Relaxed surfaces of AlPt3Fe2 (P4/mmm)

Miller indices refer to the conventional cell with roughly a = 2.8 Å, c = 10.4 Å. A slab's termination, or an adsorbate's site, needn't be the most stable one. Unless it was free, the lattice is the bulk crystal's, which may come from another functional.

A (104) slab (12 Al, 24 Fe and 36 Pt atoms, net moment 1 μB), relaxed in r2SCAN with the first 32 atoms held:
72
Lattice="2.7757 0 0 0 31.1564 0 0 0 27.4631" pbc="T T F"
Al 0 11.622 11.266
Al 0 27.2 11.266
Pt 1.388 13.827 11.529
Pt 1.388 29.405 11.529
Fe 0 0.576 11.915
Fe 0 16.154 11.915
Pt 1.388 2.844 12.24
Pt 1.388 18.422 12.24
Fe 0 5.111 12.565
Fe 0 20.689 12.565
Pt 1.388 7.438 12.951
Pt 1.388 23.016 12.951
Al 0 9.644 13.213
Al 0 25.222 13.213
Pt 1.388 11.849 13.476
Pt 1.388 27.427 13.476
Fe 0 14.176 13.862
Fe 0 29.754 13.862
Pt 1.388 0.865 14.187
Pt 1.388 16.444 14.187
Fe 0 3.133 14.512
Fe 0 18.711 14.512
Pt 1.388 5.46 14.898
Pt 1.388 21.038 14.898
Al 0 7.665 15.16
Al 0 23.244 15.16
Pt 1.388 9.871 15.423
Pt 1.388 25.449 15.423
Fe 0 12.198 15.809
Fe 0 27.776 15.809
Pt 1.388 14.465 16.134
Pt 1.388 30.044 16.134
Pt 1.388 29.853 7.125
Al 0 0.759 7.383
Pt 1.388 2.815 7.907
Fe 0 5.082 7.991
Pt 1.388 7.28 8.591
Fe 0 9.506 8.663
Pt 1.388 11.766 9.153
Al 0 13.93 9.229
Pt 1.388 27.151 9.164
Al 0 29.241 9.152
Pt 1.388 0.284 9.65
Pt 1.388 16.036 9.696
Fe 0 18.239 9.975
Fe 0 2.504 10.075
Pt 1.388 4.79 10.208
Pt 1.388 20.449 10.357
Fe 0 6.995 10.742
Fe 0 22.614 10.723
Pt 1.388 9.397 10.953
Pt 1.388 24.989 11.021
Fe 0 1.152 16.364
Fe 0 16.679 16.573
Pt 1.388 18.874 16.74
Pt 1.388 3.374 16.801
Al 0 5.544 17.19
Al 0 20.966 17.209
Pt 1.388 23.114 17.282
Pt 1.388 7.762 17.365
Fe 0 25.355 17.746
Fe 0 10.218 17.762
Pt 1.388 27.55 17.943
Pt 1.388 12.581 18.112
Fe 0 14.816 18.284
Fe 0 29.752 18.387
Pt 1.388 0.818 18.527
Al 0 2.857 19.071
Pt 1.388 4.991 19.284
Fe 0 7.149 19.619
Pt 1.388 9.293 19.816
Fe 0 11.42 19.88

A (104) slab (12 Al, 24 Fe and 36 Pt atoms), relaxed in r2SCAN with the first 28 atoms held:
72
Lattice="2.7757 0 0 0 31.1564 0 0 0 25.5161" pbc="T T F"
Fe 0 14.754 10.618
Fe 0 30.333 10.618
Pt 1.388 1.504 11.004
Pt 1.388 17.082 11.004
Al 0 3.709 11.266
Al 0 19.287 11.266
Pt 1.388 5.914 11.529
Pt 1.388 21.493 11.529
Fe 0 8.242 11.915
Fe 0 23.82 11.915
Pt 1.388 10.509 12.24
Pt 1.388 26.087 12.24
Fe 0 12.776 12.565
Fe 0 28.354 12.565
Pt 1.388 15.104 12.951
Pt 1.388 30.682 12.951
Al 0 1.731 13.213
Al 0 17.309 13.213
Pt 1.388 3.936 13.476
Pt 1.388 19.514 13.476
Fe 0 6.263 13.862
Fe 0 21.842 13.862
Pt 1.388 8.531 14.187
Pt 1.388 24.109 14.187
Fe 0 10.798 14.512
Fe 0 26.376 14.512
Pt 1.388 13.125 14.898
Pt 1.388 28.704 14.898
Pt 1.388 6.238 7.115
Pt 1.388 21.817 7.115
Al 0 8.294 7.349
Al 0 23.872 7.349
Pt 1.388 10.35 7.88
Pt 1.388 25.928 7.88
Fe 0 12.581 7.967
Fe 0 28.159 7.967
Pt 1.388 14.784 8.451
Pt 1.388 30.362 8.451
Fe 0 1.378 8.669
Fe 0 16.956 8.669
Pt 1.388 3.629 9.107
Pt 1.388 19.207 9.107
Al 0 5.782 9.169
Al 0 21.36 9.169
Pt 1.388 7.959 9.647
Pt 1.388 23.537 9.647
Fe 0 10.187 10.073
Fe 0 25.765 10.073
Pt 1.388 12.469 10.209
Pt 1.388 28.048 10.209
Al 0 15.274 15.21
Al 0 30.852 15.21
Pt 1.388 1.907 15.455
Pt 1.388 17.485 15.455
Fe 0 4.287 15.873
Fe 0 19.865 15.873
Pt 1.388 6.608 16.121
Pt 1.388 22.186 16.121
Fe 0 8.73 16.492
Fe 0 24.308 16.492
Pt 1.388 10.845 16.722
Pt 1.388 26.423 16.722
Al 0 12.843 17.246
Al 0 28.421 17.246
Pt 1.388 14.921 17.327
Pt 1.388 30.5 17.327
Fe 0 1.443 17.746
Fe 0 17.021 17.746
Pt 1.388 3.523 18.009
Fe 0 5.618 17.98
Pt 1.388 19.101 18.009
Fe 0 21.197 17.98

A (209) slab (12 Al, 24 Fe and 36 Pt atoms, net moment 1.1 μB), relaxed in r2SCAN with the first 36 atoms held:
72
Lattice="2.7757 0 0 0 33.1918 0 0 0 28.3191" pbc="T T F"
Pt 1.388 31.2 11.548
Pt 1.388 20.194 11.613
Pt 1.388 9.187 11.679
Fe 0 0.309 12.07
Al 0 11.373 12.07
Fe 0 22.438 12.071
Pt 1.388 2.553 12.527
Pt 1.388 13.56 12.461
Pt 1.388 24.739 12.593
Fe 0 4.797 12.985
Fe 0 15.86 12.983
Al 0 26.925 12.984
Pt 1.388 18.105 13.441
Pt 1.388 29.111 13.375
Pt 1.388 7.098 13.507
Al 0 9.284 13.898
Fe 0 20.349 13.899
Fe 0 31.412 13.897
Pt 1.388 11.471 14.289
Pt 1.388 0.464 14.355
Pt 1.388 22.649 14.421
Fe 0 2.708 14.812
Fe 0 13.771 14.811
Al 0 24.836 14.812
Pt 1.388 27.022 15.203
Pt 1.388 5.009 15.334
Pt 1.388 16.015 15.269
Al 0 7.195 15.726
Fe 0 18.26 15.726
Fe 0 29.323 15.725
Pt 1.388 9.381 16.117
Pt 1.388 20.56 16.248
Pt 1.388 31.567 16.182
Fe 0 0.619 16.64
Fe 0 11.682 16.639
Al 0 22.747 16.639
Pt 1.388 31.912 7.159
Al 0 0.759 7.547
Pt 1.388 2.779 8.197
Fe 0 5.032 8.414
Pt 1.388 29.137 8.979
Pt 1.388 7.187 9.143
Al 0 31.211 9.156
Fe 0 9.393 9.374
Pt 1.388 0.163 9.792
Pt 1.388 11.623 9.969
Al 0 13.778 10.166
Fe 0 2.352 10.346
Pt 1.388 4.621 10.614
Pt 1.388 15.853 10.758
Pt 1.388 26.921 10.865
Al 0 29.031 11.075
Fe 0 18.031 11.158
Fe 0 6.794 11.275
Pt 1.388 13.961 17.033
Pt 1.388 24.81 16.967
Pt 1.388 2.839 17.125
Fe 0 16.174 17.547
Fe 0 27.004 17.549
Al 0 4.997 17.617
Pt 1.388 7.202 17.95
Pt 1.388 29.138 17.875
Fe 0 31.291 18.447
Fe 0 9.67 18.466
Pt 1.388 0.281 18.793
Pt 1.388 12.026 18.956
Fe 0 14.273 19.173
Al 0 2.294 19.398
Pt 1.388 4.401 19.685
Fe 0 6.526 20.174
Pt 1.388 8.65 20.47
Fe 0 10.767 20.647

A (001) slab (2 Al, 4 Fe and 6 Pt atoms, net moment 0.1 μB), relaxed in r2SCAN with the first 6 atoms held:
12
Lattice="2.7757 0 0 0 2.7757 0 0 0 34.1675" pbc="T T F"
Pt 1.388 1.388 12.662
Al 0 0 14.396
Pt 1.388 1.388 16.13
Fe 0 0 18.038
Pt 1.388 1.388 19.86
Fe 0 0 21.682
Fe 0 0 7.138
Pt 1.388 1.388 8.92
Fe 0 0 10.756
Pt 1.388 1.388 23.569
Al 0 0 25.355
Pt 1.388 1.388 26.952

A (105) slab (12 Al, 24 Fe and 36 Pt atoms), relaxed in r2SCAN with the first 32 atoms held:
72
Lattice="2.7757 0 0 0 35.3281 0 0 0 23.9517" pbc="T T F"
Pt 1.388 13.285 9.904
Pt 1.388 30.949 9.904
Fe 0 4.507 9.973
Fe 0 22.171 9.973
Fe 0 15.555 10.544
Fe 0 33.219 10.544
Pt 1.388 6.778 10.614
Pt 1.388 24.442 10.614
Pt 1.388 0.109 11.117
Al 0 8.941 11.117
Pt 1.388 17.773 11.117
Al 0 26.605 11.117
Pt 1.388 11.104 11.621
Pt 1.388 28.768 11.621
Fe 0 2.327 11.69
Fe 0 19.991 11.69
Pt 1.388 4.597 12.331
Fe 0 13.375 12.261
Pt 1.388 22.261 12.331
Fe 0 31.039 12.261
Al 0 6.76 12.834
Pt 1.388 15.592 12.834
Al 0 24.424 12.834
Pt 1.388 33.256 12.834
Pt 1.388 8.923 13.338
Pt 1.388 26.587 13.338
Fe 0 0.146 13.408
Fe 0 17.81 13.408
Pt 1.388 2.416 14.048
Fe 0 11.194 13.978
Pt 1.388 20.08 14.048
Fe 0 28.858 13.978
Fe 0 2.487 7.27
Pt 1.388 11.585 7.273
Fe 0 20.151 7.27
Pt 1.388 29.249 7.273
Al 0 13.634 7.609
Al 0 31.298 7.609
Pt 1.388 4.708 7.816
Pt 1.388 22.372 7.816
Fe 0 6.838 8.283
Pt 1.388 15.651 8.319
Fe 0 24.502 8.283
Pt 1.388 33.315 8.319
Fe 0 0.158 8.695
Fe 0 17.822 8.695
Pt 1.388 9.036 8.924
Pt 1.388 26.7 8.924
Al 0 11.173 9.319
Al 0 28.837 9.319
Pt 1.388 2.262 9.395
Pt 1.388 19.926 9.395
Al 0 4.529 14.632
Pt 1.388 13.439 14.557
Al 0 22.193 14.632
Pt 1.388 31.103 14.557
Pt 1.388 6.665 15.028
Pt 1.388 24.329 15.028
Fe 0 15.543 15.256
Fe 0 33.207 15.256
Pt 1.388 0.05 15.633
Pt 1.388 17.714 15.633
Fe 0 8.864 15.669
Fe 0 26.528 15.669
Pt 1.388 10.993 16.135
Pt 1.388 28.657 16.135
Al 0 2.067 16.343
Al 0 19.731 16.343
Pt 1.388 4.116 16.678
Fe 0 13.214 16.682
Pt 1.388 21.78 16.678
Fe 0 30.878 16.682
